Relaxed crystal structures

BiMoO4 (I-4m2), relaxed in r2SCAN+rVV10:
{"group": "I-4m2", "cell": {"a": 3.853, "c": 12.393}, "sites": [["Bi", "2a", 0, 0, 0], ["Mo", "2c", 0, 0.5, 0.25], ["O", "4e", 0, 0, 0.2437], ["O", "4f", 0, 0.5, 0.0873]]}

BiMoO4 (Pnna), relaxed in r2SCAN+rVV10:
{"group": "Pnna", "cell": {"a": 5.567, "b": 11.771, "c": 4.875}, "sites": [["Bi", "4c", 0.25, 0, 0.2289], ["Mo", "4d", 0.6224, 0.25, 0.25], ["O", "8e", 0.3583, 0.2992, 0.0023], ["O", "8e", 0.5872, 0.0967, 0.0901]]}

BiMoO4 (P21/c), relaxed in r2SCAN+rVV10:
{"group": "P2_1/a", "cell": {"a": 13.396, "b": 4.87, "c": 5.267, "beta": 110.21}, "sites": [["Bi", "4e", 0.1722, 0.1582, 0.1978], ["Mo", "4e", 0.0555, 0.7206, 0.5905], ["O", "4e", 0.0157, 0.0677, 0.7397], ["O", "4e", 0.0745, 0.4182, 0.3554], ["O", "4e", 0.1488, 0.5988, 0.9026], ["O", "4e", 0.1926, 0.9028, 0.5553]]}

BiMoO4 (P-1), relaxed in r2SCAN+rVV10:
{"group": "P-1", "cell": {"a": 5.021, "b": 6.75, "c": 5.065, "alpha": 94.75, "beta": 88.26, "gamma": 103.62}, "sites": [["Bi", "2i", 0.3832, 0.67, 0.2749], ["Mo", "2i", 0.0467, 0.1194, 0.2231], ["O", "2i", 0.1618, 0.8947, 0.4113], ["O", "2i", 0.7181, 0.8944, 0.0926], ["O", "2i", 0.3648, 0.3076, 0.3919], ["O", "2i", 0.9019, 0.3201, 0.1577]]}

BiMoO4 (P-1), relaxed in r2SCAN+rVV10:
{"group": "P-1", "cell": {"a": 6.808, "b": 7.401, "c": 12.256, "alpha": 90.54, "beta": 90.09, "gamma": 90.15}, "sites": [["Bi", "2i", 0.0676, 0.3425, 0.1661], ["Bi", "2i", 0.2359, 0.3066, 0.6688], ["Bi", "2i", 0.2755, 0.8103, 0.1775], ["Bi", "2i", 0.4299, 0.8246, 0.6651], ["Mo", "2i", 0.0445, 0.1134, 0.4259], ["Mo", "2i", 0.1832, 0.0691, 0.9187], ["Mo", "2i", 0.3055, 0.5676, 0.4186], ["Mo", "2i", 0.4564, 0.6197, 0.9272], ["O", "2i", 0.0224, 0.2616, 0.8738], ["O", "2i", 0.0812, 0.0571, 0.0844], ["O", "2i", 0.1094, 0.7511, 0.6959], ["O", "2i", 0.1181, 0.6967, 0.4838], ["O", "2i", 0.1489, 0.972, 0.3234], ["O", "2i", 0.1901, 0.5684, 0.2765], ["O", "2i", 0.1982, 0.0429, 0.5583], ["O", "2i", 0.2436, 0.3125, 0.429], ["O", "2i", 0.2775, 0.832, 0.9306], ["O", "2i", 0.293, 0.0697, 0.7794], ["O", "2i", 0.3152, 0.5524, 0.0627], ["O", "2i", 0.3306, 0.4904, 0.8255], ["O", "2i", 0.3727, 0.2061, 0.982], ["O", "2i", 0.3847, 0.2535, 0.1951], ["O", "2i", 0.4152, 0.5475, 0.5879], ["O", "2i", 0.4648, 0.761, 0.3541]]}

BiMoO4 (Cmcm), relaxed in r2SCAN+rVV10:
{"group": "Cmcm", "cell": {"a": 3.848, "b": 14.985, "c": 5.566}, "sites": [["Bi", "4c", 0, 0.3097, 0.25], ["Mo", "4c", 0, 0.0831, 0.25], ["O", "4a", 0, 0, 0], ["O", "4c", 0, 0.588, 0.25], ["O", "8f", 0, 0.188, 0.015]]}

BiMoO4 (Cmc21), relaxed in r2SCAN+rVV10:
{"group": "Cmc2_1", "cell": {"a": 3.809, "b": 21.778, "c": 3.748}, "sites": [["Bi", "4a", 0, 0.1907, 0], ["Mo", "4a", 0, 0.4372, 0.0827], ["O", "4a", 0, 0.0635, 0.5836], ["O", "4a", 0, 0.2503, 0.5366], ["O", "4a", 0, 0.3527, 0.1187], ["O", "4a", 0, 0.4609, 0.5871]]}

BiMoO4 (P21/c), relaxed in r2SCAN+rVV10:
{"group": "P2_1/a", "cell": {"a": 5.489, "b": 5.139, "c": 22.115, "beta": 91.93}, "sites": [["Bi", "4e", 0.8094, 0.4703, 0.1762], ["Bi", "4e", 0.7551, 0.5095, 0.4406], ["Mo", "4e", 0.8996, -0.0183, 0.0495], ["Mo", "4e", 0.2337, 0.5036, 0.3108], ["O", "4e", 0.181, 0.2151, 0.0261], ["O", "4e", 0.6116, 0.7834, 0.0814], ["O", "4e", 0.9569, 0.1495, 0.1327], ["O", "4e", 0.1674, 0.3545, 0.2328], ["O", "4e", 0.9888, 0.1963, 0.3316], ["O", "4e", 0.9063, 0.7149, 0.2868], ["O", "4e", 0.1615, 0.5922, 0.389], ["O", "4e", 0.0076, 0.2466, 0.5029]]}

BiMoO4 (C2/c), relaxed in r2SCAN+rVV10:
{"group": "C2/c", "cell": {"a": 12.066, "b": 4.871, "c": 5.541, "beta": 102.52}, "sites": [["Bi", "4e", 0, 0.2302, 0.25], ["Mo", "4c", 0.25, 0.25, 0], ["O", "8f", 0.0965, 0.0908, 0.9568], ["O", "8f", 0.1993, 0.4919, 0.7249]]}

BiMoO4 (P21/c), relaxed in r2SCAN+rVV10:
{"group": "P2_1/a", "cell": {"a": 5.81, "b": 10.983, "c": 4.862, "beta": 99.08}, "sites": [["Bi", "4e", -0.0308, 0.3521, 0.6882], ["Mo", "4e", 0.0292, 0.9262, 0.797], ["O", "4e", 0.7538, 0.9557, 0.9843], ["O", "4e", 0.2048, 0.9672, 0.5009], ["O", "4e", 0.8657, 0.7938, 0.5359], ["O", "4e", 0.1444, 0.8031, 0.0156]]}

BiMoO4 (C2/c), no spin, relaxed in r2SCAN+rVV10:
{"group": "C2/c", "cell": {"a": 7.127, "b": 11.171, "c": 5.007, "beta": 128.88}, "sites": [["Bi", "4e", 0, 0.14, 0.25], ["Mo", "4e", 0, 0.5956, 0.25], ["O", "8f", 0.1476, 0.2942, 0.6524], ["O", "8f", 0.2232, 0.4657, 0.1908]]}

BiNbO4 (Cmcm), relaxed in r2SCAN+rVV10:
{"group": "Cmcm", "cell": {"a": 3.918, "b": 15.227, "c": 5.607}, "sites": [["Bi", "4c", 0, 0.3066, 0.25], ["Nb", "4c", 0, 0.0854, 0.25], ["O", "4a", 0, 0, 0], ["O", "4c", 0, 0.597, 0.25], ["O", "8f", 0, 0.1889, 0.0102]]}

BiNbO4 (P21/c), relaxed in r2SCAN+rVV10:
{"group": "P2_1/a", "cell": {"a": 13.315, "b": 5.053, "c": 5.244, "beta": 107.81}, "sites": [["Bi", "4e", 0.1576, 0.2332, 0.1642], ["Nb", "4e", 0.0772, 0.7565, 0.6037], ["O", "4e", 0.0196, 0.0512, 0.7469], ["O", "4e", 0.0591, 0.4452, 0.3585], ["O", "4e", 0.164, 0.5986, 0.9228], ["O", "4e", 0.1972, 0.9121, 0.5412]]}
